Relaxed structures: Cs2PtF4Cl2

In Cs2PtF4Cl2, one Cs atom in 8 was replaced by K, Rb or Ba. All runs used one cell of 36 atoms, in which the atoms and the lattice relaxed.

Cs2PtF4Cl2 (I4/mmm), relaxed in r2SCAN (VASP):
{"group": "I4/mmm", "cell": {"a": 7.047, "c": 8.258}, "sites": [["Cl", "4e", 0, 0, 0.2805], ["Cs", "4d", 0, 0.5, 0.25], ["F", "8h", 0.1974, 0.1974, 0], ["Pt", "2a", 0, 0, 0]]}

K substituting for Cs in Cs2PtF4Cl2 (I4/mmm), 1 in 8, relaxed in r2SCAN (VASP):
{"group": "I-42m", "cell": {"a": 9.878, "c": 16.494}, "sites": [["Cl", "8i", 0.2404, 0.2404, 0.4832], ["Cl", "8i", 0.249, 0.249, 0.7638], ["Cs", "2a", 0, 0, 0], ["Cs", "4c", 0, 0.5, 0], ["Cs", "4d", 0, 0.5, 0.25], ["Cs", "4e", 0, 0, 0.2493], ["F", "16j", 0.0464, 0.2432, 0.6243], ["F", "16j", 0.0553, 0.2534, 0.122], ["K", "2b", 0, 0, 0.5], ["Pt", "8i", 0.2453, 0.2453, 0.6233]]}

K substituting for Cs in Cs2PtF4Cl2 (I4/mmm), 1 in 8, relaxed in PBEsol (Quantum ESPRESSO):
{"group": "I-42m", "cell": {"a": 9.754, "c": 16.793}, "sites": [["Cl", "8i", 0.2402, 0.2402, 0.4868], ["Cl", "8i", 0.2496, 0.2496, 0.7607], ["Cs", "2a", 0, 0, 0], ["Cs", "4c", 0, 0.5, 0], ["Cs", "4d", 0, 0.5, 0.25], ["Cs", "4e", 0, 0, 0.2496], ["F", "16j", 0.045, 0.2439, 0.6251], ["F", "16j", 0.0534, 0.2533, 0.1219], ["K", "2b", 0, 0, 0.5], ["Pt", "8i", 0.2456, 0.2456, 0.6236]]}

Rb substituting for Cs in Cs2PtF4Cl2 (I4/mmm), 1 in 8, relaxed in r2SCAN (VASP):
{"group": "I-42m", "cell": {"a": 9.912, "c": 16.482}, "sites": [["Cl", "8i", 0.2447, 0.2447, 0.4834], ["Cl", "8i", 0.2491, 0.2491, 0.7643], ["Cs", "2a", 0, 0, 0], ["Cs", "4c", 0, 0.5, 0], ["Cs", "4d", 0, 0.5, 0.25], ["Cs", "4e", 0, 0, 0.2499], ["F", "16j", 0.0487, 0.2456, 0.6241], ["F", "16j", 0.0543, 0.2521, 0.1232], ["Pt", "8i", 0.2471, 0.2471, 0.6237], ["Rb", "2b", 0, 0, 0.5]]}

Rb substituting for Cs in Cs2PtF4Cl2 (I4/mmm), 1 in 8, relaxed in PBEsol (Quantum ESPRESSO):
{"group": "I-42m", "cell": {"a": 9.788, "c": 16.788}, "sites": [["Cl", "8i", 0.2448, 0.2448, 0.487], ["Cl", "8i", 0.2494, 0.2494, 0.7612], ["Cs", "2a", 0, 0, 0], ["Cs", "4c", 0, 0.5, 0], ["Cs", "4d", 0, 0.5, 0.25], ["Cs", "4e", 0, 0, 0.25], ["F", "16j", 0.0473, 0.2462, 0.6246], ["F", "16j", 0.0524, 0.252, 0.1232], ["Pt", "8i", 0.2474, 0.2474, 0.624], ["Rb", "2b", 0, 0, 0.5]]}

Ba substituting for Cs in Cs2PtF4Cl2 (I4/mmm), 1 in 8, spin-polarized, relaxed in r2SCAN (VASP):
{"group": "I-42m", "cell": {"a": 9.807, "c": 16.474}, "sites": [["Ba", "2b", 0, 0, 0.5], ["Cl", "8i", 0.2396, 0.2396, 0.476], ["Cl", "8i", 0.2446, 0.2446, 0.7627], ["Cs", "2a", 0, 0, 0], ["Cs", "4c", 0, 0.5, 0], ["Cs", "4d", 0, 0.5, 0.25], ["Cs", "4e", 0, 0, 0.2415], ["F", "16j", 0.0384, 0.2296, 0.6156], ["F", "16j", 0.0582, 0.256, 0.1206], ["Pt", "8i", 0.2403, 0.2403, 0.6192]]}

Ba substituting for Cs in Cs2PtF4Cl2 (I4/mmm), 1 in 8, spin-polarized, relaxed in PBEsol (Quantum ESPRESSO) (doubtful):
{"group": "I-42m", "cell": {"a": 9.691, "c": 16.578}, "sites": [["Ba", "2b", 0, 0, 0.5], ["Cl", "8i", 0.2387, 0.2387, 0.4776], ["Cl", "8i", 0.2445, 0.2445, 0.7605], ["Cs", "2a", 0, 0, 0], ["Cs", "4c", 0, 0.5, 0], ["Cs", "4d", 0, 0.5, 0.25], ["Cs", "4e", 0, 0, 0.2416], ["F", "16j", 0.0364, 0.2293, 0.6155], ["F", "16j", 0.057, 0.2562, 0.1202], ["Pt", "8i", 0.2399, 0.2399, 0.6189]]}
